Relaxed point defects in Sc3MoN4 (P2/c)

Each is one defect in a periodic cell, named by the atoms that it adds and removes. Nearby atoms may have rearranged, and its site needn't be the most stable one. Unless it was free, the lattice is the bulk crystal's, which may come from another functional.

One interstitial Be atom (BeMo8N32Sc24, net moment 2 μB), relaxed in r2SCAN with the lattice free:
65
Lattice="3.657 -6.2977 5.1489 3.715 6.2771 5.0814 -3.5812 -0.0711 10.2686" pbc="T T T"
N 0.438 -0.811 2.647
Mo 1.512 0.847 3.576
Sc 1.476 -2.57 3.756
Be 0.493 -0.759 4.712
N 2.321 2.321 5.046
N 2.305 -3.993 5.113
N 2.153 -0.79 5.093
N -0.333 0.632 5.124
Sc 3.229 0.756 6.346
Sc 3.215 -5.525 6.425
Sc 3.246 -2.384 6.409
Sc 0.51 2.33 6.364
Sc 3.245 3.92 6.362
Mo 0.444 -0.756 6.87
N 4.148 -3.911 7.638
N 4.179 2.288 7.621
N 1.41 3.858 7.646
N 4.129 -0.824 7.666
N 1.48 0.773 7.736
N 1.396 -2.363 7.753
N -1.392 -0.871 7.767
Sc 2.129 5.465 8.807
Mo -0.344 0.64 8.893
Mo 5.125 0.652 8.868
Sc 2.361 2.306 8.938
Sc 2.331 -3.976 8.981
Sc -0.418 -2.412 9.045
Sc 5.078 -2.382 8.962
Sc 2.399 -0.821 9.042
N 5.981 -0.82 10.242
N 3.293 0.788 10.222
N 0.55 2.308 10.212
N 3.372 4.062 10.23
N 0.506 -4.025 10.266
N 3.271 -2.416 10.255
N 0.511 -0.83 10.288
N -2.183 0.711 10.255
Sc 1.438 -2.404 11.537
Sc 1.454 0.746 11.502
Sc -1.27 2.291 11.52
Sc 4.205 2.304 11.49
Sc 1.449 3.887 11.498
Sc 1.419 -5.577 11.553
Mo 4.153 -0.74 11.598
Mo -1.336 -0.743 11.662
N 2.369 -4.02 12.814
N -0.377 -2.433 12.822
N 2.351 -0.866 12.802
N -0.26 0.752 12.764
N 5.13 0.822 12.773
N 2.409 2.299 12.776
N -0.355 3.89 12.789
Mo 3.316 0.659 13.98
Sc 0.576 -4.052 14.117
Sc 3.247 -2.455 14.111
Sc 0.547 -0.856 14.083
Sc 0.588 2.281 14.065
Sc 0.573 5.419 14.097
N 1.462 -2.404 15.378
N 4.153 -0.859 15.367
N 1.476 0.7 15.356
N 1.498 3.873 15.394
Sc 2.423 2.245 16.588
Mo 2.36 -0.791 16.726
N 3.348 0.705 17.914
